Relaxed structures: Fm-3m TiN(100) on Pm-3m TiRu(100)

1 cell of TiN(100) on 1 of TiRu(100), with [01-1] along [010]; the film is strained by +2.4% and +2.4% in the plane and −0.7% along its normal. The learned potential PET-MAD placed the film on the substrate, for up to three pairs of terminations. DFT then relaxed up to 6 Å on each side of the interface, with the rest of the substrate held and the rest of the film rigid, and the same atoms of each slab alone.

The interface (6 N, 4 Ru and 10 Ti atoms), relaxed in r2SCAN+rVV10:
20
Lattice="3.0636 0 0 0 3.0636 0 0 0 36" pbc="T T F"
Ru 1.532 1.531 6.536
Ti 3.062 3.061 7.767
Ru 1.532 1.531 9.415
Ti 3.062 3.063 10.876
Ru 1.531 1.53 12.445
Ti 3.063 3.062 13.93
Ru 1.531 1.53 15.497
Ti 3.063 3.061 16.937
N 0 3.061 18.937
Ti 1.532 1.529 19
N 1.532 1.529 21.038
Ti 0 3.061 21.001
Ti 1.532 1.528 23.104
N 0 3.06 23.116
N 1.534 1.528 25.18
Ti 3.063 3.061 25.204
Ti 1.533 1.527 27.271
N 0.003 3.059 27.291
Ti 0.003 3.058 29.25
N 1.537 1.529 29.409

The slab of Pm-3m TiRu(100) alone (4 Ru and 4 Ti atoms), relaxed in r2SCAN+rVV10:
8
Lattice="3.0636 0 0 0 3.0636 0 0 0 24" pbc="T T F"
Ru 1.532 1.531 6.796
Ti 3.062 3.061 8.027
Ru 1.532 1.531 9.675
Ti 3.062 3.063 11.136
Ru 1.53 1.531 12.702
Ti 3.062 3.063 14.176
Ru 1.53 1.531 15.787
Ti 3.062 3.062 17.168

The strained slab of Fm-3m TiN(100) alone (6 N and 6 Ti atoms), relaxed in r2SCAN+rVV10:
12
Lattice="3.0636 0 0 0 3.0636 0 0 0 24" pbc="T T F"
N 0.002 3.059 6.763
Ti 1.534 1.527 6.915
N 1.534 1.527 8.862
Ti 0.002 3.059 8.921
Ti 1.534 1.528 10.954
N 0.002 3.059 10.99
N 1.536 1.527 13.035
Ti 0.001 3.06 13.06
Ti 1.534 1.526 15.127
N 0.004 3.059 15.147
Ti 0.004 3.058 17.105
N 1.538 1.528 17.264

The interface (6 N, 4 Ru and 10 Ti atoms), relaxed in r2SCAN+rVV10:
20
Lattice="3.0636 0 0 0 3.0636 0 0 0 36" pbc="T T F"
Ti 0.002 0.002 6.503
Ru 1.532 1.528 7.915
Ti 0.001 0 9.504
Ru 1.533 1.531 11.011
Ti 0.001 0 12.545
Ru 1.532 1.53 14.051
Ti 0 3.062 15.615
Ru 1.532 1.53 17.05
Ti 0.001 3.062 18.943
N 1.533 1.529 19.085
Ti 1.532 1.53 21.117
N 0.002 3.061 21.058
N 1.533 1.53 23.182
Ti 0.001 3.062 23.199
Ti 1.531 1.53 25.28
N 0.003 3.061 25.256
Ti 0.002 3.06 27.347
N 1.535 1.528 27.367
Ti 1.535 1.528 29.325
N 0.005 3.061 29.485

The slab of Pm-3m TiRu(100) alone (4 Ru and 4 Ti atoms), relaxed in r2SCAN+rVV10:
8
Lattice="3.0636 0 0 0 3.0636 0 0 0 24" pbc="T T F"
Ti 0.002 0.002 6.792
Ru 1.532 1.528 8.205
Ti 0.001 0 9.793
Ru 1.533 1.531 11.301
Ti 0.001 3.063 12.844
Ru 1.532 1.532 14.321
Ti 0.001 0 15.928
Ru 1.532 1.533 17.219
